Relaxed structures from a DFT study of O2 adsorbed on Si-terminated NiSi2(111)

They can include metastable forms and reference structures, such as a clean host or a free molecule. Learned potentials proposed many of the starting structures, and made any amorphous part.

A slab (Ni36O2Si72), relaxed in rev-vdW-DF2 with the first 54 atoms held:
110
Lattice="11.5344 0 0 -5.7672 9.9891 0 0 0 27.5" pbc="T T F"
Si 0 2.22 6
Si 3.845 2.22 6
Si 7.69 2.22 6
Si -1.922 5.55 6
Si 1.922 5.55 6
Si 5.767 5.55 6
Si -3.845 8.879 6
Si 0 8.879 6
Si 3.845 8.879 6
Ni 1.922 1.11 6.785
Ni 5.767 1.11 6.785
Ni 9.612 1.11 6.785
Ni 0 4.44 6.785
Ni 3.845 4.44 6.785
Ni 7.69 4.44 6.785
Ni -1.922 7.769 6.785
Ni 1.922 7.769 6.785
Ni 5.767 7.769 6.785
Si 0 0 7.57
Si 3.845 0 7.57
Si 7.69 0 7.57
Si -1.922 3.33 7.57
Si 1.922 3.33 7.57
Si 5.767 3.33 7.57
Si -3.845 6.659 7.57
Si 0 6.659 7.57
Si 3.845 6.659 7.57
Si 1.922 1.11 9.139
Si 5.767 1.11 9.139
Si 9.612 1.11 9.139
Si 0 4.44 9.139
Si 3.845 4.44 9.139
Si 7.69 4.44 9.139
Si -1.922 7.769 9.139
Si 1.922 7.769 9.139
Si 5.767 7.769 9.139
Ni 0 0 9.924
Ni 3.845 0 9.924
Ni 7.69 0 9.924
Ni -1.922 3.33 9.924
Ni 1.922 3.33 9.924
Ni 5.767 3.33 9.924
Ni -3.845 6.659 9.924
Ni 0 6.659 9.924
Ni 3.845 6.659 9.924
Si 0 2.22 10.709
Si 3.845 2.22 10.709
Si 7.69 2.22 10.709
Si -1.922 5.55 10.709
Si 1.922 5.55 10.709
Si 5.767 5.55 10.709
Si -3.845 8.879 10.709
Si 0 8.879 10.709
Si 3.845 8.879 10.709
Si -1.896 3.314 12.279
Si 1.95 3.316 12.281
Si 5.793 3.313 12.269
Si -3.816 6.645 12.286
Si 0.028 6.643 12.281
Si 3.873 6.642 12.277
Si -5.737 9.973 12.287
Si -1.895 9.972 12.278
Si 1.949 9.968 12.269
Ni 7.714 2.197 13.048
Ni 0.028 2.207 13.052
Ni 3.88 2.202 13.055
Ni -1.893 5.53 13.052
Ni 1.955 5.535 13.061
Ni 5.795 5.527 13.053
Ni -3.812 8.865 13.052
Ni 0.031 8.865 13.055
Ni 3.872 8.86 13.05
Si 9.646 1.088 13.848
Si 7.719 4.423 13.85
Si 5.802 7.754 13.85
Si 1.947 1.091 13.859
Si 5.797 1.09 13.872
Si 0.032 4.422 13.874
Si 3.878 4.421 13.875
Si -1.895 7.746 13.859
Si 1.956 7.755 13.874
Si 3.905 2.194 15.446
Si 7.724 2.179 15.434
Si 0.059 8.851 15.445
Si 0.046 2.185 15.469
Si -1.879 5.518 15.469
Si 1.98 5.521 15.455
Si 5.822 5.517 15.471
Si -3.797 8.848 15.499
Si 3.896 8.85 15.47
Ni 1.986 1.094 16.127
Ni 9.642 1.088 16.112
Ni 7.74 4.384 16.113
Ni -1.854 7.742 16.128
Ni 5.814 7.735 16.103
Ni 5.812 1.073 16.179
Ni 0.059 4.414 16.162
Ni 3.889 4.405 16.173
Ni 1.968 7.732 16.171
Si -1.879 3.296 16.915
Si 1.964 3.291 16.903
Si 5.825 3.309 16.907
Si 0.036 6.631 16.902
Si 3.924 6.649 16.932
Si -1.895 9.947 16.914
Si 1.984 9.963 16.905
Si -3.795 6.635 17.061
Si -5.715 9.959 17.063
O 11.445 0.101 18.603
O 7.775 6.432 18.6

A slab (Ni36O2Si72), relaxed in rev-vdW-DF2 with the first 54 atoms held:
110
Lattice="11.5344 0 0 -5.7672 9.9891 0 0 0 27.5" pbc="T T F"
Si 0 2.22 6
Si 3.845 2.22 6
Si 7.69 2.22 6
Si -1.922 5.55 6
Si 1.922 5.55 6
Si 5.767 5.55 6
Si -3.845 8.879 6
Si 0 8.879 6
Si 3.845 8.879 6
Ni 1.922 1.11 6.785
Ni 5.767 1.11 6.785
Ni 9.612 1.11 6.785
Ni 0 4.44 6.785
Ni 3.845 4.44 6.785
Ni 7.69 4.44 6.785
Ni -1.922 7.769 6.785
Ni 1.922 7.769 6.785
Ni 5.767 7.769 6.785
Si 0 0 7.57
Si 3.845 0 7.57
Si 7.69 0 7.57
Si -1.922 3.33 7.57
Si 1.922 3.33 7.57
Si 5.767 3.33 7.57
Si -3.845 6.659 7.57
Si 0 6.659 7.57
Si 3.845 6.659 7.57
Si 1.922 1.11 9.139
Si 5.767 1.11 9.139
Si 9.612 1.11 9.139
Si 0 4.44 9.139
Si 3.845 4.44 9.139
Si 7.69 4.44 9.139
Si -1.922 7.769 9.139
Si 1.922 7.769 9.139
Si 5.767 7.769 9.139
Ni 0 0 9.924
Ni 3.845 0 9.924
Ni 7.69 0 9.924
Ni -1.922 3.33 9.924
Ni 1.922 3.33 9.924
Ni 5.767 3.33 9.924
Ni -3.845 6.659 9.924
Ni 0 6.659 9.924
Ni 3.845 6.659 9.924
Si 0 2.22 10.709
Si 3.845 2.22 10.709
Si 7.69 2.22 10.709
Si -1.922 5.55 10.709
Si 1.922 5.55 10.709
Si 5.767 5.55 10.709
Si -3.845 8.879 10.709
Si 0 8.879 10.709
Si 3.845 8.879 10.709
Si -1.897 3.315 12.287
Si 1.946 3.316 12.276
Si 5.79 3.314 12.281
Si -3.818 6.643 12.278
Si 0.025 6.644 12.287
Si 3.871 6.64 12.269
Si -5.737 9.976 12.269
Si -1.898 9.977 12.281
Si 1.951 9.972 12.277
Ni 3.881 8.858 13.048
Ni 0.03 2.2 13.053
Ni 3.866 2.207 13.062
Ni 7.714 2.2 13.053
Ni -1.898 5.535 13.051
Ni 1.954 5.533 13.052
Ni 5.793 5.537 13.054
Ni -3.821 8.862 13.054
Ni 0.029 8.868 13.053
Si 9.641 1.097 13.849
Si 1.948 7.75 13.849
Si 1.948 1.09 13.874
Si 5.793 1.095 13.874
Si 0.024 4.426 13.851
Si 3.874 4.427 13.874
Si 7.721 4.419 13.856
Si -1.889 7.752 13.857
Si 5.799 7.751 13.871
Si 5.804 5.525 15.444
Si 3.908 8.842 15.432
Si -3.806 8.858 15.444
Si 0.046 2.191 15.47
Si 3.885 2.196 15.455
Si 7.744 2.188 15.468
Si -1.871 5.519 15.499
Si 1.97 5.524 15.47
Si 0.054 8.848 15.468
Ni 9.661 1.058 16.114
Ni 0.053 4.409 16.106
Ni 7.718 4.415 16.123
Ni -1.887 7.756 16.124
Ni 1.991 7.752 16.113
Ni 1.978 1.079 16.172
Ni 5.806 1.087 16.161
Ni 3.899 4.406 16.172
Ni 5.822 7.737 16.177
Si 1.938 3.32 16.936
Si 5.824 3.304 16.903
Si -3.779 6.62 16.912
Si 3.877 6.637 16.906
Si -5.731 9.972 16.906
Si -1.872 9.952 16.904
Si 1.972 9.96 16.916
Si -1.88 3.306 17.06
Si 0.042 6.634 17.061
O 9.613 3.131 18.602
O 0.175 6.758 18.602

A slab (Ni36O2Si72), relaxed in rev-vdW-DF2 with the first 54 atoms held:
110
Lattice="11.5344 0 0 -5.7672 9.9891 0 0 0 27.5" pbc="T T F"
Si 0 2.22 6
Si 3.845 2.22 6
Si 7.69 2.22 6
Si -1.922 5.55 6
Si 1.922 5.55 6
Si 5.767 5.55 6
Si -3.845 8.879 6
Si 0 8.879 6
Si 3.845 8.879 6
Ni 1.922 1.11 6.785
Ni 5.767 1.11 6.785
Ni 9.612 1.11 6.785
Ni 0 4.44 6.785
Ni 3.845 4.44 6.785
Ni 7.69 4.44 6.785
Ni -1.922 7.769 6.785
Ni 1.922 7.769 6.785
Ni 5.767 7.769 6.785
Si 0 0 7.57
Si 3.845 0 7.57
Si 7.69 0 7.57
Si -1.922 3.33 7.57
Si 1.922 3.33 7.57
Si 5.767 3.33 7.57
Si -3.845 6.659 7.57
Si 0 6.659 7.57
Si 3.845 6.659 7.57
Si 1.922 1.11 9.139
Si 5.767 1.11 9.139
Si 9.612 1.11 9.139
Si 0 4.44 9.139
Si 3.845 4.44 9.139
Si 7.69 4.44 9.139
Si -1.922 7.769 9.139
Si 1.922 7.769 9.139
Si 5.767 7.769 9.139
Ni 0 0 9.924
Ni 3.845 0 9.924
Ni 7.69 0 9.924
Ni -1.922 3.33 9.924
Ni 1.922 3.33 9.924
Ni 5.767 3.33 9.924
Ni -3.845 6.659 9.924
Ni 0 6.659 9.924
Ni 3.845 6.659 9.924
Si 0 2.22 10.709
Si 3.845 2.22 10.709
Si 7.69 2.22 10.709
Si -1.922 5.55 10.709
Si 1.922 5.55 10.709
Si 5.767 5.55 10.709
Si -3.845 8.879 10.709
Si 0 8.879 10.709
Si 3.845 8.879 10.709
Si -1.896 3.313 12.278
Si 1.948 3.309 12.269
Si 5.796 3.314 12.287
Si -3.817 6.646 12.281
Si 0.025 6.643 12.269
Si 3.87 6.644 12.279
Si -5.74 9.973 12.281
Si -1.895 9.972 12.277
Si 1.95 9.975 12.287
Ni 1.946 5.527 13.048
Ni 0.03 2.205 13.055
Ni 3.87 2.201 13.05
Ni 7.721 2.206 13.051
Ni -1.889 5.532 13.055
Ni 5.794 5.537 13.052
Ni -3.813 8.865 13.061
Ni 0.027 8.858 13.053
Ni 3.874 8.86 13.052
Si 5.8 1.095 13.85
Si 3.878 4.418 13.848
Si 1.951 7.753 13.849
Si 1.954 1.096 13.874
Si 9.638 1.087 13.859
Si 0.029 4.42 13.872
Si 7.713 4.422 13.858
Si -1.891 7.751 13.875
Si 5.798 7.753 13.874
Si 0.056 2.193 15.445
Si -1.864 5.525 15.446
Si 1.955 5.509 15.434
Si 3.893 2.191 15.47
Si 7.735 2.19 15.499
Si 5.811 5.516 15.469
Si 0.053 8.847 15.471
Si 3.886 8.849 15.469
Si -3.79 8.852 15.455
Ni 5.811 1.077 16.103
Ni 9.678 1.084 16.128
Ni 3.874 4.418 16.112
Ni 7.752 4.426 16.126
Ni 1.971 7.714 16.112
Ni 1.965 1.074 16.171
Ni 0.043 4.404 16.179
Ni -1.881 7.736 16.173
Ni 5.824 7.746 16.162
Si -1.898 3.289 16.913
Si 1.982 3.304 16.905
Si -3.805 6.622 16.903
Si 0.056 6.64 16.907
Si 3.886 6.626 16.915
Si -5.734 9.962 16.902
Si -1.846 9.98 16.933
Si 5.817 3.302 17.063
Si 1.97 9.966 17.06
O 5.69 3.424 18.605
O 2.002 9.752 18.598

A slab (Ni36O2Si72), relaxed in rev-vdW-DF2 with the first 54 atoms held:
110
Lattice="11.5344 0 0 -5.7672 9.9891 0 0 0 27.5" pbc="T T F"
Si 0 2.22 6
Si 3.845 2.22 6
Si 7.69 2.22 6
Si -1.922 5.55 6
Si 1.922 5.55 6
Si 5.767 5.55 6
Si -3.845 8.879 6
Si 0 8.879 6
Si 3.845 8.879 6
Ni 1.922 1.11 6.785
Ni 5.767 1.11 6.785
Ni 9.612 1.11 6.785
Ni 0 4.44 6.785
Ni 3.845 4.44 6.785
Ni 7.69 4.44 6.785
Ni -1.922 7.769 6.785
Ni 1.922 7.769 6.785
Ni 5.767 7.769 6.785
Si 0 0 7.57
Si 3.845 0 7.57
Si 7.69 0 7.57
Si -1.922 3.33 7.57
Si 1.922 3.33 7.57
Si 5.767 3.33 7.57
Si -3.845 6.659 7.57
Si 0 6.659 7.57
Si 3.845 6.659 7.57
Si 1.922 1.11 9.139
Si 5.767 1.11 9.139
Si 9.612 1.11 9.139
Si 0 4.44 9.139
Si 3.845 4.44 9.139
Si 7.69 4.44 9.139
Si -1.922 7.769 9.139
Si 1.922 7.769 9.139
Si 5.767 7.769 9.139
Ni 0 0 9.924
Ni 3.845 0 9.924
Ni 7.69 0 9.924
Ni -1.922 3.33 9.924
Ni 1.922 3.33 9.924
Ni 5.767 3.33 9.924
Ni -3.845 6.659 9.924
Ni 0 6.659 9.924
Ni 3.845 6.659 9.924
Si 0 2.22 10.709
Si 3.845 2.22 10.709
Si 7.69 2.22 10.709
Si -1.922 5.55 10.709
Si 1.922 5.55 10.709
Si 5.767 5.55 10.709
Si -3.845 8.879 10.709
Si 0 8.879 10.709
Si 3.845 8.879 10.709
Si -1.889 3.31 12.28
Si 1.956 3.309 12.273
Si 5.799 3.309 12.275
Si -3.811 6.642 12.275
Si 0.032 6.64 12.273
Si 3.874 6.643 12.265
Si -5.732 9.97 12.274
Si -1.887 9.969 12.281
Si 1.955 9.971 12.274
Ni 0.04 2.197 13.051
Ni 3.882 2.202 13.063
Ni 7.724 2.196 13.058
Ni -1.885 5.532 13.056
Ni 1.96 5.53 13.059
Ni 5.795 5.534 13.051
Ni -3.811 8.855 13.065
Ni 0.039 8.857 13.063
Ni 3.881 8.858 13.061
Si 0.028 4.416 13.849
Si 7.73 4.416 13.828
Si 1.963 1.086 13.857
Si 5.813 1.091 13.865
Si 9.646 1.098 13.851
Si 3.879 4.421 13.861
Si -1.883 7.739 13.865
Si 1.961 7.747 13.862
Si 5.801 7.749 13.862
Si 0.078 2.174 15.442
Si 3.911 2.191 15.448
Si 1.967 5.517 15.44
Si 5.785 5.539 15.429
Si 0.063 8.843 15.445
Si 3.895 8.857 15.443
Si 7.769 2.213 15.486
Si -1.879 5.485 15.482
Si -3.787 8.835 15.45
Ni 9.677 1.083 16.135
Ni 0.056 4.397 16.134
Ni 7.676 4.445 16.07
Ni 2 1.065 16.162
Ni 5.829 1.072 16.162
Ni 3.883 4.409 16.169
Ni -1.858 7.734 16.162
Ni 1.979 7.736 16.171
Ni 5.814 7.75 16.172
Si 1.96 3.292 16.893
Si 5.828 3.308 16.888
Si -3.792 6.613 16.892
Si 0.048 6.603 16.894
Si 3.898 6.628 16.873
Si -1.854 9.949 16.871
Si -5.716 9.975 16.895
Si 1.994 9.974 16.896
Si -1.744 3.235 17.154
O 8.877 3.813 18.443
O -1.323 2.944 18.761
